Relaxed crystal structures

Cs2KCrF6 (Fm-3m), relaxed in PBE:
{"group": "Fm-3m", "cell": {"a": 9.152}, "sites": [["Cs", "8c", 0.25, 0.25, 0.25], ["K", "4a", 0, 0, 0], ["Cr", "4b", 0.5, 0.5, 0.5], ["F", "24e", 0.2876, 0, 0]]}

CsCrF4 (P-62m), relaxed in PBE:
{"group": "P-62m", "cell": {"a": 9.812, "c": 3.92}, "sites": [["Cs", "3g", 0.571, 0, 0.5], ["Cr", "3f", 0.2227, 0, 0], ["F", "3f", 0.833, 0, 0], ["F", "3g", 0.2195, 0, 0.5], ["F", "6j", 0.4342, 0.1585, 0]]}

CrF2 (P21/c), relaxed in PBE:
{"group": "P2_1/n", "cell": {"a": 3.735, "b": 4.699, "c": 4.863, "beta": 101.41}, "sites": [["Cr", "2a", 0, 0, 0], ["F", "4e", 0.0642, 0.2962, 0.2939]]}

CrF4 (P42/mnm), relaxed in PBE:
{"group": "P4_2/mnm", "cell": {"a": 9.258, "c": 3.822}, "sites": [["Cr", "4f", 0.1203, 0.1203, 0], ["F", "4g", 0.0888, 0.9112, 0], ["F", "4g", 0.615, 0.385, 0], ["F", "8i", 0.3037, 0.0953, 0]]}

CrF2 (P4/nbm), relaxed in PBE:
{"group": "P4/nbm", "origin": 1, "cell": {"a": 5.347, "c": 8.273}, "sites": [["Cr", "4g", 0, 0, 0.1466], ["F", "8m", 0.2062, 0.7062, 0.1751]]}

Cr2F5 (C2/c), relaxed in PBE:
{"group": "C2/c", "cell": {"a": 8.189, "b": 7.579, "c": 7.594, "beta": 125.82}, "sites": [["Cr", "4a", 0, 0, 0], ["Cr", "4b", 0, 0.5, 0], ["F", "4e", 0, 0.0492, 0.25], ["F", "8f", 0.2923, 0.9811, 0.1829], ["F", "8f", 0.0193, 0.2474, 0.9687]]}

Cr2F5 (Fmmm), relaxed in PBE:
{"group": "Fmmm", "cell": {"a": 7.282, "b": 10.703, "c": 11.775}, "sites": [["Cr", "8i", 0, 0, 0.1045], ["Cr", "8e", 0.25, 0.25, 0], ["F", "8h", 0, 0.3101, 0], ["F", "32p", 0.1877, 0.1278, 0.1145]]}

Cr2F5 (P-1), relaxed in PBE:
{"group": "P-1", "cell": {"a": 6.478, "b": 6.517, "c": 5.725, "alpha": 65.72, "beta": 93.51, "gamma": 111.73}, "sites": [["Cr", "2i", 0.9767, 0.9038, 0.2448], ["Cr", "1d", 0.5, 0, 0], ["Cr", "1c", 0, 0.5, 0], ["F", "2i", 0.6923, 0.3106, -0.0045], ["F", "2i", 0.0331, 0.2134, 0.2756], ["F", "2i", 0.9116, 0.5878, 0.2477], ["F", "2i", 0.2918, 0.9603, 0.2576], ["F", "2i", 0.6603, 0.8419, 0.2604]]}

Cr2F5 (C2/m), relaxed in PBE:
{"group": "C2/m", "cell": {"a": 10.438, "b": 7.386, "c": 5.319, "beta": 89.76}, "sites": [["Cr", "4g", 0, 0.1735, 0], ["Cr", "4f", 0.25, 0.25, 0.5], ["F", "4i", 0.3038, 0, 0.4759], ["F", "8j", 0.1018, 0.2007, 0.2991], ["F", "8j", 0.1534, 0.1978, 0.7992]]}

KCrF3 (I4/mcm), relaxed in PBE:
{"group": "I4/mcm", "cell": {"a": 6.198, "c": 8.017}, "sites": [["K", "4a", 0, 0, 0.25], ["Cr", "4d", 0, 0.5, 0], ["F", "4b", 0, 0.5, 0.25], ["F", "8h", 0.2256, 0.7256, 0]]}
